Relaxed surfaces of CaTh3N4 (Pm-3m)

Miller indices refer to the conventional cell with roughly a = 5.1 Å. A slab's termination, or an adsorbate's site, needn't be the most stable one. Unless it was free, the lattice is the bulk crystal's, which may come from another functional.

A (100) slab (3 Ca, 12 N and 9 Th atoms), relaxed in r2SCAN with the first 8 atoms held:
24
Lattice="5.1234 0 0 0 5.1234 0 0 0 28.4284" pbc="T T F"
Ca 0 0 12.933
N 2.562 0 12.933
N 0 2.562 12.933
Th 2.562 2.562 12.933
N 0 0 15.495
Th 2.562 0 15.495
Th 0 2.562 15.495
N 2.562 2.562 15.495
Th 2.562 2.562 7.783
Ca 0 0 7.861
N 2.562 0 7.96
N 0 2.562 7.96
N 2.562 2.562 10.155
N 0 0 10.367
Th 2.562 0 10.381
Th 0 2.562 10.381
Ca 0 0 18.042
Th 2.562 2.562 18.035
N 2.562 0 18.171
N 0 2.562 18.171
N 0 0 20.544
Th 2.562 0 20.535
Th 0 2.562 20.535
N 2.562 2.562 20.517

A (310) slab (7 Ca, 28 N and 21 Th atoms), relaxed in r2SCAN with the first 20 atoms held:
56
Lattice="5.1234 0 0 0 16.2015 0 0 0 26.961" pbc="T T F"
Ca 0 1.62 11.86
N 2.562 1.62 11.86
Th 0 9.721 11.86
N 2.562 9.721 11.86
N 0 7.291 12.67
Th 2.562 7.291 12.67
N 0 15.391 12.67
Th 2.562 15.391 12.67
Th 0 4.86 13.481
N 2.562 4.86 13.481
Ca 0 12.961 13.481
N 2.562 12.961 13.481
N 0 2.43 14.291
Th 2.562 2.43 14.291
N 0 10.531 14.291
Th 2.562 10.531 14.291
Th 0 0 15.101
N 2.562 0 15.101
Ca 0 8.101 15.101
N 2.562 8.101 15.101
Th 2.562 13.441 7.843
N 0 13.509 8.099
Th 0 3.104 8.658
Ca 0 11.247 8.724
N 2.562 11.393 8.745
N 2.562 3.03 8.934
Th 2.562 8.865 9.44
N 0 1.057 9.5
Th 2.562 0.813 9.565
N 0 8.946 9.593
N 2.562 14.445 9.962
Th 0 14.539 10.201
Ca 0 6.598 10.252
N 2.562 6.714 10.34
N 0 4.074 10.746
Th 2.562 4.17 10.985
N 0 12.135 11.091
Th 2.562 12.162 11.135
N 0 5.701 15.942
Th 2.562 5.661 15.857
Th 2.562 13.696 15.999
N 0 13.658 16.067
Th 0 11.228 16.617
N 2.562 11.198 16.656
Ca 0 3.207 16.816
N 2.562 3.311 16.979
N 0 0.682 17.331
N 0 8.904 17.401
Th 2.562 8.894 17.381
Th 2.562 0.761 17.583
N 2.562 14.82 18.025
Th 0 6.53 18.247
N 2.562 6.287 18.271
Ca 0 14.725 18.3
N 0 4.402 18.959
Th 2.562 4.167 19.109

A (110) slab (3 Ca, 12 N and 9 Th atoms), relaxed in r2SCAN:
24
Lattice="5.1234 0 0 0 7.2455 0 0 0 26.4883" pbc="T T F"
Th 2.562 5.241 7.973
N 0 5.454 8.168
N 2.562 6.908 9.529
Th 0 7.171 9.626
Ca 0 3.681 9.717
N 2.562 3.862 9.675
N 0 1.844 11.365
Th 2.562 1.844 11.42
N 0 5.537 11.406
Th 2.562 5.477 11.521
Ca 0 0.065 13.244
N 2.562 0.131 13.244
Th 0 3.638 13.244
N 2.562 3.564 13.244
Th 2.562 5.477 14.967
N 0 1.844 15.123
Th 2.562 1.844 15.069
N 0 5.537 15.082
Ca 0 3.681 16.771
N 2.562 3.862 16.813
Th 0 7.171 16.863
N 2.562 6.908 16.96
N 0 5.454 18.321
Th 2.562 5.241 18.515
